Relaxed structures: R-3m SrSn2As2(0001) on P4/mmm TaRu(101)

7 cells of SrSn2As2(0001) on 8 of TaRu(101), with [10-10] along [1-2-1]; the film is strained by +4.2% and −2.1% in the plane and −0.8% along its normal. The learned potential PET-MAD placed the film on the substrate, for up to three pairs of terminations. DFT then relaxed up to 6 Å on each side of the interface, with the rest of the substrate held and the rest of the film rigid, and the same atoms of each slab alone.

The interface (28 As, 48 Ru, 28 Sn, 14 Sr and 48 Ta atoms), relaxed in r2SCAN+rVV10:
166
Lattice="6.0837 4.5458 0 -6.0837 13.6375 0 0 0 43.2" pbc="T T F"
Ta 0.001 3.039 7.255
Ta 3.042 3.039 7.255
Ta -3.041 7.585 7.255
Ta 0.001 7.585 7.255
Ta 3.042 7.585 7.255
Ta -3.041 12.13 7.255
Ta 0.001 12.13 7.255
Ta 0.001 16.676 7.255
Ru -1.518 5.316 7.466
Ru 1.524 5.316 7.466
Ru 4.566 5.316 7.466
Ru -1.518 9.862 7.466
Ru 1.524 9.862 7.466
Ru -4.56 14.408 7.466
Ru -1.518 14.408 7.466
Ru 1.524 14.408 7.466
Ta 0 0.764 9.505
Ru 1.519 3.041 9.519
Ta 0 5.31 9.505
Ta 3.042 5.31 9.505
Ru -1.523 7.587 9.519
Ru 1.519 7.587 9.519
Ru 4.561 7.587 9.519
Ta -3.042 9.856 9.505
Ta 0 9.856 9.505
Ta 3.042 9.856 9.505
Ru -4.565 12.133 9.519
Ru -1.523 12.133 9.519
Ru 1.519 12.133 9.519
Ta -3.042 14.402 9.505
Ta 0 14.402 9.505
Ru -1.523 16.678 9.519
Ta 0 2.985 11.785
Ta 3.042 2.985 11.785
Ru -1.521 5.258 11.785
Ru 1.521 5.258 11.785
Ru 4.563 5.258 11.785
Ta -3.042 7.531 11.785
Ta 0 7.531 11.785
Ta 3.042 7.531 11.785
Ru -1.521 9.804 11.785
Ru 1.521 9.804 11.785
Ta -3.042 12.077 11.785
Ta 0 12.077 11.785
Ru -4.563 14.35 11.785
Ru -1.521 14.35 11.785
Ru 1.521 14.35 11.785
Ta 0 16.623 11.785
Ru 1.514 7.425 13.898
Ru 4.579 7.403 13.903
Ru -4.579 11.956 13.922
Ru -1.513 11.974 13.906
Ta 3.056 9.536 14.049
Ta 0.275 4.92 14.062
Ta 3.053 4.868 14.059
Ta 5.828 4.933 14.104
Ru -1.501 7.066 14.139
Ta -3.046 9.454 14.058
Ta -0.251 9.528 14.071
Ta 0.245 14.047 14.111
Ta -3.046 14.071 14.097
Ru 1.511 2.49 14.196
Ru 1.507 11.613 14.159
Ru -1.499 16.139 14.206
Ta 3.065 6.858 16.055
Ta -3.057 11.382 16.126
Ta 0.098 6.973 16.193
Ta -0.042 2.4 16.295
Ru -1.504 4.723 16.276
Ta -3.035 7.029 16.345
Ru 1.522 9.291 16.293
Ta -0.057 11.531 16.285
Ru -1.513 13.786 16.329
Ta 3.057 2.456 16.443
Ru -1.527 9.142 16.448
Ru -4.558 13.796 16.37
Ta 0.056 16.051 16.358
Ru 1.522 4.581 16.49
Ru 4.59 4.582 16.547
Ru 1.52 13.667 16.523
Ru -1.441 6.937 18.337
Ru 1.569 7.038 18.279
Ru 4.529 7.012 18.28
Ru -1.605 11.446 18.324
Ru -4.542 11.47 18.385
Ru 1.504 2.327 18.495
Ta 3.117 9.213 18.466
Ru 1.454 11.47 18.5
Ru -1.478 15.819 18.482
Ta -0.032 9.235 18.625
Ta -3.059 13.616 18.585
Ta 0.09 4.714 18.707
Ta 3 4.816 18.745
Ta -0.055 13.675 18.79
Ta -0.015 0.097 18.91
Ta -3.051 9.089 18.896
As 4.155 3.482 20.569
Sn -0.778 2.615 20.694
Sn -2.356 6.398 20.714
Sn 1.478 7.657 20.836
As 0.876 10.34 20.953
Sn -4.854 11.038 20.991
Sn -1.735 11.242 20.99
Sn -3.783 14.936 21.047
As -1.049 13.988 21.243
Sn 1.392 4.355 21.404
As -3.135 8.837 21.565
As -6.038 13.624 21.73
As -0.331 6.53 22.367
As 3.479 7.373 22.486
Sr -1.816 16.406 23.628
Sr -3.519 12.543 23.733
Sr -0.875 9.23 23.761
Sr 0.774 13.146 23.753
Sr 3.412 9.96 23.946
Sr -0.023 2.146 23.958
Sr 1.728 5.942 24.289
As -0.311 4.531 25.845
As 4.034 5.18 25.845
As -2.919 7.778 25.845
As 1.427 8.427 25.845
As -1.181 11.674 25.845
As -3.788 14.921 25.845
As 0.558 15.571 25.845
Sn 1.998 3.663 27.184
Sn -0.609 6.91 27.184
Sn 3.737 7.56 27.184
Sn -3.216 10.158 27.184
Sn 1.129 10.807 27.184
Sn -5.823 13.405 27.184
Sn -1.478 14.054 27.184
Sn -0.006 2.179 29.403
Sn 1.732 6.075 29.403
Sn -0.875 9.322 29.403
Sn 3.47 9.972 29.403
Sn -3.482 12.569 29.403
Sn 0.863 13.219 29.403
Sn -1.744 16.466 29.403
As -0.307 4.554 30.749
As 4.038 5.203 30.749
As -2.914 7.801 30.749
As 1.431 8.45 30.749
As -1.176 11.697 30.749
As -3.784 14.944 30.749
As 0.562 15.594 30.749
Sr 2.023 3.723 32.703
Sr -0.585 6.97 32.703
Sr 3.761 7.619 32.703
Sr -3.192 10.217 32.703
Sr 1.153 10.866 32.703
Sr -5.799 13.464 32.703
Sr -1.454 14.113 32.703
As 0.002 2.238 34.618
As 1.74 6.135 34.618
As -0.867 9.382 34.618
As 3.479 10.031 34.618
As -3.474 12.629 34.618
As 0.871 13.278 34.618
As -1.736 16.525 34.618
Sn -0.29 4.632 35.988
Sn 4.056 5.281 35.988
Sn -2.897 7.879 35.988
Sn 1.448 8.528 35.988
Sn -1.159 11.775 35.988
Sn -3.766 15.022 35.988
Sn 0.579 15.672 35.988

The strained slab of R-3m SrSn2As2(0001) alone (28 As, 28 Sn and 14 Sr atoms), relaxed in r2SCAN+rVV10:
70
Lattice="6.0837 4.5458 0 -6.0837 13.6375 0 0 0 28.8" pbc="T T F"
Sn -0.297 4.381 6.658
Sn 4.049 5.031 6.658
Sn -2.904 7.628 6.658
Sn 1.441 8.278 6.658
Sn -1.166 11.525 6.658
Sn -3.773 14.772 6.658
Sn 0.573 15.421 6.658
As 2.015 3.528 8.038
As -0.592 6.775 8.038
As 3.754 7.425 8.038
As -3.199 10.022 8.038
As 1.146 10.672 8.038
As -5.806 13.269 8.038
As -1.461 13.919 8.038
Sr -0.001 2.05 9.984
Sr 1.737 5.946 9.984
Sr -0.871 9.193 9.984
Sr 3.475 9.843 9.984
Sr -3.478 12.44 9.984
Sr 0.868 13.09 9.984
Sr -1.74 16.337 9.984
As -0.28 4.472 11.95
As 4.065 5.121 11.95
As -2.887 7.719 11.95
As 1.458 8.368 11.95
As -1.149 11.615 11.95
As -3.756 14.862 11.95
As 0.589 15.512 11.95
Sn 2.03 3.604 13.289
Sn -0.578 6.851 13.289
Sn 3.768 7.501 13.289
Sn -3.185 10.099 13.289
Sn 1.161 10.748 13.289
Sn -5.792 13.346 13.289
Sn -1.447 13.995 13.289
Sn 0.026 2.12 15.507
Sn 1.764 6.016 15.507
Sn -0.844 9.263 15.507
Sn 3.502 9.913 15.507
Sn -3.451 12.51 15.507
Sn 0.895 13.16 15.507
Sn -1.713 16.407 15.507
As -0.276 4.495 16.853
As 4.07 5.144 16.853
As -2.883 7.742 16.853
As 1.462 8.391 16.853
As -1.145 11.638 16.853
As -3.752 14.885 16.853
As 0.593 15.535 16.853
Sr 2.054 3.663 18.808
Sr -0.553 6.91 18.808
Sr 3.792 7.56 18.808
Sr -3.161 10.158 18.808
Sr 1.185 10.807 18.808
Sr -5.768 13.405 18.808
Sr -1.422 14.054 18.808
As 0.034 2.179 20.722
As 1.772 6.076 20.722
As -0.835 9.323 20.722
As 3.51 9.972 20.722
As -3.443 12.57 20.722
As 0.903 13.219 20.722
As -1.704 16.466 20.722
Sn -0.259 4.573 22.092
Sn 4.087 5.222 22.092
Sn -2.866 7.82 22.092
Sn 1.48 8.469 22.092
Sn -1.128 11.716 22.092
Sn -3.735 14.963 22.092
Sn 0.611 15.613 22.092
